Relaxed structures from a DFT study of Zn on Ga's site at the Ga core of the 90° Shockley partial in GaAs (F-43m)

They can include metastable forms and reference structures, such as a clean host or a free molecule. Learned potentials proposed many of the starting structures, and made any amorphous part.

The defect in the dipole's cell (As288Ga287Zn, charge +1), relaxed in r2SCAN:
576
Lattice="19.6274 -19.6999 0.0151 21.968 19.6999 -0.0305 0 0 16.0337" pbc="T T T"
As 10.98 -10.259 0.017
As 17.969 -10.25 0.007
Ga 20.288 -9.435 0.005
As 20.321 -6.975 0.01
As 27.199 -6.986 0.005
Ga 22.637 -6.151 0.007
Ga 29.502 -6.195 0.024
Ga 8.598 -6.14 0.013
Ga 15.698 -6.141 0.002
As 8.513 -3.682 0.011
As 15.822 -3.681 -0.001
As 22.757 -3.691 0.008
As 29.558 -3.739 0.017
Ga 18.183 -2.867 0.006
Ga 25.077 -2.862 -0.001
As 3.503 -0.411 0.018
As 18.515 -0.421 0.005
Ga 7.904 0.458 0.048
As 35.449 2.827 -0.003
As 21.137 2.872 0.004
As 14.375 3.014 0.021
Ga 23.47 3.708 -0.002
Ga 16.657 3.764 0.02
As 30.601 6.1 0.028
As 16.717 6.197 0.018
As 23.581 6.162 0.001
Ga 12.146 7.004 -0.002
Ga 19.011 7 0.006
Ga 25.911 6.973 0.002
Ga 32.939 6.952 -0.005
As 12.135 9.429 -0.002
As 19.027 9.445 0.007
As 25.947 9.434 -0.004
Ga 14.433 10.217 0.035
Ga 21.325 10.269 -0.005
Ga 28.273 10.253 0.006
As 21.285 12.724 -0.013
As 28.247 12.718 -0.012
Ga 16.689 13.47 -0.008
Ga 23.588 13.545 -0.019
Ga 18.851 16.801 -0.027
Ga 30.586 3.616 0.084
As 14.404 12.654 0.073
Ga 31.869 -3.012 0.217
Ga 13.892 0.634 0.308
As 32.427 -0.624 0.722
Ga 11.679 0.624 1.41
As 34.722 -0.614 1.735
As 12.254 -3.588 1.878
Ga 24.317 0.427 1.937
Ga 39.285 0.433 1.949
As 10.983 2.944 1.94
As 21.979 19.277 1.946
As 16.99 -16.814 1.999
Ga 19.296 -15.984 2
As 19.174 -13.532 2.004
As 26.045 -13.493 1.987
Ga 14.473 -12.746 2.011
Ga 21.479 -12.715 2.001
As 14.466 -10.263 2.008
As 21.439 -10.259 2.006
As 28.304 -10.241 1.998
Ga 30.614 -9.495 2.011
Ga 9.817 -9.402 2.026
Ga 16.8 -9.433 2.013
Ga 23.738 -9.429 2.008
As 30.603 -7.071 2.015
As 16.836 -6.963 2.021
As 23.764 -6.977 2.01
As 9.831 -6.911 2.014
Ga 19.173 -6.152 2.016
Ga 26.069 -6.171 2.006
Ga 12.181 -6.072 1.953
As 5.03 -3.672 2.015
As 19.297 -3.69 2.023
As 26.159 -3.715 2.004
Ga 35.104 -3.032 2.005
Ga 21.635 -2.856 2.008
Ga 28.464 -2.93 2.017
Ga 7.35 -2.799 2.048
Ga 14.692 -2.812 1.992
As 28.783 -0.473 1.953
As 21.959 -0.408 1.991
Ga 4.654 0.425 2.034
Ga 17.507 0.416 2.046
As 4.242 2.873 1.987
As 17.724 2.873 2.02
As 24.633 2.872 1.992
Ga 34.157 3.572 2.003
Ga 20.026 3.704 2.014
Ga 27.007 3.668 1.999
Ga 6.487 3.77 1.965
Ga 13.224 3.841 1.994
As 27.087 6.136 2
As 34.103 6.071 1.99
As 20.131 6.158 2.01
As 13.277 6.255 2.018
Ga 29.436 6.938 2.038
Ga 8.698 7.033 1.963
Ga 15.583 6.998 2.022
Ga 22.439 6.99 2.006
As 15.585 9.431 2.033
As 22.474 9.447 2.002
As 29.462 9.425 2.01
Ga 17.875 10.248 2.012
Ga 24.789 10.271 1.999
As 17.834 12.694 2.007
As 24.763 12.732 1.99
Ga 20.12 13.528 1.993
Ga 27.081 13.565 1.994
As 20.009 15.981 1.975
Ga 22.29 16.819 1.967
Ga 32.889 -6.295 2.119
As 15.219 -0.401 2.08
As 31.708 2.77 2.136
As 32.852 -3.865 2.241
As 7.042 -0.339 2.168
Ga 31.029 0.397 2.453
As 11.786 -0.378 3.687
Ga 11.184 -2.767 3.926
As 38.08 -0.428 3.892
Ga 27.636 0.405 3.908
Ga 35.695 0.416 3.868
As 20.441 -16.823 4.005
Ga 22.73 -15.991 4.008
As 15.678 -13.541 4.01
As 22.618 -13.542 4.008
Ga 18.001 -12.717 4.008
Ga 24.905 -12.712 4.006
As 10.983 -10.271 4.022
As 17.97 -10.257 4.012
As 24.862 -10.268 4.01
Ga 27.154 -9.466 4.006
Ga 13.305 -9.396 4.007
Ga 20.289 -9.44 4.011
As 20.322 -6.981 4.016
As 27.154 -7.035 4.012
As 13.325 -6.907 3.992
Ga 29.463 -6.327 4.018
Ga 22.634 -6.151 4.013
Ga 15.679 -6.113 4.027
Ga 8.672 -6.014 4.019
As 29.455 -3.914 4.006
As 36.237 -3.764 4.028
As 22.75 -3.695 4.012
As 15.776 -3.645 4.044
As 8.698 -3.502 4.018
Ga 3.783 -2.88 4.003
Ga 25.066 -2.875 4.006
Ga 18.158 -2.849 4.029
As 3.439 -0.425 3.977
As 25.334 -0.421 3.981
Ga 1.123 0.422 3.968
Ga 20.868 0.423 4.034
As 28.145 2.827 4.027
As 14.294 2.875 3.974
As 21.155 2.873 4.014
As 35.421 2.858 3.989
As 7.578 3.009 3.983
Ga 16.588 3.692 4.015
Ga 23.487 3.704 4.002
Ga 37.76 3.701 3.968
Ga 9.854 3.828 3.95
As 16.685 6.145 4.022
As 23.596 6.164 4.004
As 9.848 6.253 3.954
Ga 32.941 6.937 4.004
Ga 12.139 7.033 4.017
Ga 18.985 6.967 4.013
Ga 25.927 6.985 4.002
As 19.012 9.417 4.01
As 12.13 9.457 4.018
As 25.97 9.455 3.998
Ga 14.44 10.204 4.045
Ga 21.31 10.252 4.005
Ga 28.301 10.294 4.005
As 21.272 12.707 3.997
As 28.306 12.779 3.992
Ga 16.689 13.487 4.018
Ga 23.573 13.53 3.99
As 23.455 15.985 3.975
Ga 18.852 16.82 3.971
As 18.519 -0.406 4.092
Ga 14.077 0.402 4.075
Ga 30.569 3.607 4.131
As 30.596 6.093 4.07
As 14.422 12.631 4.082
Ga 31.665 -3.039 4.245
Ga 8.081 0.621 4.242
As 31.149 -0.637 4.772
Ga 10.303 0.611 5.324
As 28.845 -0.62 5.766
As 34.781 -0.478 5.919
Ga 39.242 0.42 5.909
As 10.945 2.929 5.915
As 21.96 19.281 5.931
As 16.962 -16.824 6.007
Ga 19.274 -15.994 6.01
As 19.161 -13.539 6.015
As 26.042 -13.496 6.021
Ga 14.51 -12.702 6.017
Ga 21.468 -12.721 6.015
As 21.429 -10.266 6.019
As 14.484 -10.233 6.01
As 28.306 -10.246 6.008
Ga 30.607 -9.472 6.037
Ga 9.817 -9.406 6.023
Ga 16.815 -9.424 6.017
Ga 23.729 -9.438 6.013
As 16.849 -6.962 6.019
As 23.75 -6.99 6.019
As 30.601 -7.045 6.044
As 9.828 -6.915 6.018
Ga 19.183 -6.152 6.021
Ga 26.055 -6.2 6.02
Ga 12.17 -6.06 6.013
As 26.121 -3.754 6.019
As 4.995 -3.707 5.999
As 19.306 -3.695 6.024
As 12.224 -3.571 6.017
Ga 28.42 -3.024 5.991
Ga 21.643 -2.862 6.02
Ga 35.079 -2.941 6.015
Ga 7.298 -2.818 5.99
As 6.738 -0.406 6.003
As 21.969 -0.415 6.036
Ga 4.459 0.415 6.013
Ga 24.293 0.438 6.009
As 4.232 2.878 5.998
As 17.698 2.867 6.024
As 24.615 2.881 6.016
Ga 13.234 3.724 5.98
Ga 20.015 3.69 6.014
Ga 26.973 3.696 6.005
Ga 34.238 3.688 6.032
Ga 6.491 3.765 6.008
As 20.123 6.148 6.015
As 34.157 6.149 6.007
As 13.259 6.17 6
As 27.076 6.156 6.014
Ga 8.701 7.02 5.969
Ga 15.557 6.966 6.025
Ga 22.435 6.976 6.008
Ga 29.42 6.965 6.046
As 15.574 9.406 6.044
As 22.468 9.433 6.007
As 29.456 9.442 6.017
Ga 17.869 10.224 6.015
Ga 24.783 10.252 6.002
As 17.837 12.669 6.01
As 24.749 12.711 5.992
Ga 20.114 13.528 5.998
Ga 27.064 13.538 5.988
As 20.001 15.985 5.981
Ga 22.282 16.822 5.976
Ga 32.897 -6.284 6.096
Ga 14.634 -2.786 6.069
Ga 17.327 0.423 6.091
As 31.91 2.823 6.149
As 32.866 -3.851 6.174
As 14.935 -0.336 6.223
Ga 32.553 0.443 6.456
As 10.166 -0.39 7.624
Ga 10.803 -2.777 7.916
As 25.498 -0.421 7.947
Ga 27.893 0.418 7.902
Ga 35.933 0.391 7.877
Ga 9.856 3.795 7.909
As 20.435 -16.825 8.014
Ga 22.728 -15.995 8.017
As 15.682 -13.532 8.023
As 22.624 -13.538 8.018
Ga 18.003 -12.71 8.024
Ga 24.903 -12.672 8.013
As 10.98 -10.258 8.033
As 17.968 -10.25 8.026
As 24.876 -10.231 8.018
Ga 13.31 -9.414 8.019
Ga 20.288 -9.434 8.025
Ga 27.181 -9.436 8.016
As 20.32 -6.975 8.029
As 27.199 -6.988 8.025
As 13.346 -6.935 8.003
Ga 22.637 -6.151 8.026
Ga 29.501 -6.195 8.041
Ga 8.592 -6.136 8.018
Ga 15.696 -6.139 8.027
As 36.227 -3.792 8.003
As 8.499 -3.68 8.003
As 15.815 -3.681 8.031
As 22.757 -3.691 8.027
As 29.559 -3.739 8.034
Ga 3.795 -2.883 8.011
Ga 18.177 -2.868 8.033
Ga 25.077 -2.862 8.018
As 3.4 -0.434 8.025
As 38.231 -0.435 7.956
Ga 1.076 0.414 8.002
Ga 7.869 0.404 7.974
Ga 20.832 0.423 8.023
As 35.449 2.826 8.015
As 7.625 2.883 7.982
As 21.134 2.87 8.025
As 28.183 2.855 7.985
As 14.36 3.001 8.017
Ga 23.467 3.706 8.018
Ga 37.761 3.71 7.998
Ga 16.644 3.753 8.025
As 30.602 6.101 8.044
As 9.838 6.222 7.965
As 16.709 6.188 8.03
As 23.579 6.159 8.018
Ga 12.137 6.992 7.996
Ga 19.004 6.992 8.02
Ga 25.91 6.97 8.019
Ga 32.94 6.952 8.011
As 12.132 9.421 8.009
As 19.021 9.437 8.022
As 25.944 9.43 8.012
Ga 14.429 10.213 8.047
Ga 28.271 10.25 8.021
Ga 21.318 10.261 8.01
As 21.275 12.715 8.003
As 28.242 12.713 8.001
Ga 16.687 13.467 8.008
Ga 23.576 13.533 7.996
As 23.461 15.988 7.982
Ga 18.85 16.8 7.99
As 18.501 -0.421 8.053
Ga 30.587 3.616 8.1
As 14.403 12.65 8.088
Ga 31.87 -3.012 8.234
Ga 13.887 0.619 8.302
As 32.43 -0.624 8.739
Ga 11.606 0.673 9.261
As 34.725 -0.615 9.754
As 12.208 -3.542 9.897
As 10.99 2.976 9.888
As 16.988 -16.817 10.021
Ga 19.293 -15.986 10.023
As 19.173 -13.534 10.024
As 26.044 -13.502 9.999
Ga 14.472 -12.746 10.029
Ga 21.479 -12.716 10.023
As 14.465 -10.263 10.025
As 21.439 -10.261 10.025
As 28.308 -10.262 10.016
Ga 30.613 -9.501 10.024
Ga 9.816 -9.4 10.039
Ga 16.8 -9.434 10.032
Ga 23.739 -9.431 10.026
As 30.603 -7.075 10.03
As 16.836 -6.965 10.042
As 23.766 -6.979 10.027
As 9.823 -6.908 10.022
Ga 19.173 -6.154 10.036
Ga 26.07 -6.173 10.025
Ga 12.164 -6.04 9.972
As 4.997 -3.706 10.025
As 19.298 -3.693 10.044
As 26.162 -3.716 10.021
Ga 35.105 -3.034 10.023
Ga 21.636 -2.858 10.028
Ga 28.465 -2.931 10.034
Ga 7.31 -2.849 10.027
Ga 14.656 -2.818 10.016
As 28.786 -0.474 9.969
As 6.923 -0.422 10.02
As 21.96 -0.41 10.014
Ga 4.579 0.399 9.996
Ga 24.318 0.427 9.957
Ga 39.279 0.43 9.981
As 4.254 2.863 9.998
As 17.703 2.87 10.036
As 24.632 2.872 10.01
Ga 34.157 3.571 10.021
Ga 20.013 3.698 10.032
Ga 27.007 3.668 10.017
Ga 6.509 3.76 9.973
Ga 13.231 3.854 9.986
As 27.086 6.135 10.017
As 34.102 6.071 10.007
As 20.122 6.152 10.026
As 13.275 6.263 10.023
Ga 8.704 7.005 9.975
Ga 15.582 6.999 10.034
Ga 22.431 6.982 10.023
As 15.583 9.431 10.047
As 22.465 9.438 10.018
As 29.461 9.424 10.026
Ga 17.874 10.247 10.028
Ga 24.78 10.257 10.015
As 17.832 12.692 10.024
As 24.747 12.714 10.005
Ga 20.117 13.525 10.01
Ga 27.062 13.54 10.007
As 20.006 15.978 9.995
Ga 22.286 16.816 9.988
As 21.969 19.274 9.99
Ga 32.888 -6.297 10.135
As 15.139 -0.4 10.127
Ga 17.453 0.418 10.085
Ga 29.436 6.938 10.054
As 31.709 2.77 10.153
As 32.852 -3.867 10.258
Ga 31.032 0.397 10.47
As 11.518 -0.318 11.691
As 38.078 -0.429 11.922
Ga 27.64 0.405 11.923
Ga 35.694 0.416 11.89
Ga 9.893 3.782 11.916
As 20.452 -16.826 12.023
Ga 22.746 -16.003 12.021
As 22.625 -13.55 12.025
As 15.678 -13.543 12.027
Ga 18.001 -12.719 12.026
Ga 24.91 -12.717 12.019
As 10.98 -10.268 12.037
As 17.971 -10.26 12.03
As 24.865 -10.272 12.026
Ga 27.159 -9.476 12.021
Ga 13.301 -9.392 12.02
Ga 20.29 -9.442 12.029
As 20.325 -6.985 12.032
As 27.156 -7.043 12.029
As 13.319 -6.9 12.001
Ga 29.464 -6.33 12.033
Ga 22.637 -6.154 12.029
Ga 15.676 -6.113 12.044
Ga 8.658 -6.035 12.029
As 29.456 -3.916 12.022
As 36.237 -3.765 12.046
As 22.754 -3.698 12.027
As 8.656 -3.532 12.018
Ga 3.788 -2.885 12.022
Ga 18.152 -2.851 12.045
Ga 25.069 -2.875 12.021
Ga 11.105 -2.761 11.956
As 3.471 -0.427 12.013
As 25.34 -0.423 11.996
Ga 1.145 0.419 12.003
Ga 20.857 0.422 12.049
Zn 7.583 0.642 12.027
As 28.146 2.827 12.043
As 14.265 2.89 11.989
As 21.148 2.871 12.03
As 35.42 2.858 12.008
As 7.624 3.008 11.991
Ga 16.579 3.689 12.034
Ga 23.482 3.701 12.018
Ga 37.759 3.699 11.987
As 16.677 6.144 12.038
As 9.858 6.218 11.974
As 23.592 6.161 12.02
Ga 32.94 6.939 12.02
Ga 12.139 7.033 12.026
Ga 18.981 6.964 12.029
Ga 25.923 6.981 12.018
As 19.01 9.416 12.027
As 25.965 9.449 12.015
As 12.129 9.456 12.033
Ga 21.308 10.25 12.022
Ga 28.296 10.285 12.022
As 21.271 12.705 12.014
As 28.295 12.766 12.006
Ga 16.689 13.486 12.036
Ga 23.572 13.528 12.007
As 23.458 15.983 11.994
Ga 18.853 16.82 11.992
As 15.767 -3.644 12.058
As 18.5 -0.406 12.11
Ga 13.942 0.428 12.088
Ga 30.569 3.608 12.148
As 30.595 6.093 12.087
Ga 14.441 10.203 12.06
As 14.421 12.63 12.099
Ga 31.666 -3.041 12.262
As 31.149 -0.638 12.788
As 28.846 -0.622 13.782
Ga 10.846 0.658 13.781
As 34.776 -0.479 13.938
Ga 39.255 0.422 13.934
As 16.968 -16.823 14.024
Ga 19.282 -15.996 14.024
As 19.165 -13.541 14.032
As 26.049 -13.495 14.037
Ga 14.509 -12.704 14.031
Ga 21.473 -12.725 14.029
As 21.431 -10.269 14.034
As 28.312 -10.257 14.024
As 14.483 -10.236 14.02
Ga 9.815 -9.407 14.042
Ga 16.815 -9.426 14.032
Ga 23.731 -9.442 14.028
As 16.851 -6.965 14.031
As 23.752 -6.993 14.035
As 9.821 -6.916 14.036
Ga 19.185 -6.154 14.035
Ga 26.056 -6.202 14.033
Ga 12.165 -6.069 14.024
As 26.122 -3.756 14.034
As 5.009 -3.703 14.02
As 19.31 -3.698 14.033
As 12.215 -3.575 14.015
Ga 28.421 -3.025 14.007
Ga 21.646 -2.864 14.033
Ga 35.078 -2.941 14.033
Ga 7.323 -2.846 14.021
As 21.976 -0.417 14.041
Ga 4.585 0.403 14.022
Ga 24.297 0.438 14.02
As 4.266 2.866 14.008
As 17.689 2.869 14.042
As 24.616 2.881 14.03
As 10.971 3.041 13.979
Ga 20.011 3.691 14.03
Ga 26.974 3.696 14.02
Ga 34.236 3.689 14.049
Ga 6.518 3.77 14.01
Ga 13.295 3.779 14.021
As 20.121 6.15 14.032
As 13.269 6.21 14.024
As 27.075 6.155 14.03
As 34.155 6.15 14.023
Ga 8.712 7.005 13.987
Ga 15.573 6.983 14.046
Ga 22.434 6.977 14.024
As 22.469 9.435 14.024
As 29.454 9.441 14.035
Ga 17.875 10.231 14.032
Ga 24.785 10.255 14.019
As 17.842 12.674 14.028
As 24.753 12.715 14.01
Ga 20.12 13.533 14.016
Ga 27.07 13.54 14.006
As 20.009 15.99 14
Ga 22.292 16.825 13.996
As 21.982 19.284 13.963
Ga 30.61 -9.474 14.054
As 30.602 -7.046 14.061
Ga 32.898 -6.285 14.113
Ga 14.625 -2.78 14.08
As 6.925 -0.414 14.058
Ga 17.294 0.428 14.098
Ga 29.419 6.965 14.063
As 15.58 9.419 14.063
As 32.865 -3.853 14.191
As 14.877 -0.321 14.221
As 31.909 2.824 14.166
Ga 32.55 0.443 14.474
As 10.202 -0.439 15.833
Ga 27.892 0.417 15.918
Ga 35.931 0.392 15.892
As 20.449 -16.824 16.026
Ga 22.742 -15.999 16.023
As 15.682 -13.531 16.038
As 22.63 -13.542 16.031
Ga 18.004 -12.71 16.038
Ga 24.906 -12.673 16.029
As 24.878 -10.231 16.034
Ga 13.312 -9.422 16.029
Ga 27.181 -9.433 16.026
As 13.351 -6.947 16.008
As 36.228 -3.79 16.019
Ga 3.821 -2.868 16.033
Ga 10.842 -2.853 15.955
As 25.497 -0.421 15.961
As 38.228 -0.435 15.968
Ga 1.142 0.419 16.015
Ga 20.841 0.425 16.022
As 7.636 2.916 16.013
As 28.182 2.855 16.001
Ga 37.762 3.712 16.012
Ga 9.872 3.815 16.022
As 9.845 6.237 15.999
As 23.482 16.002 16.001
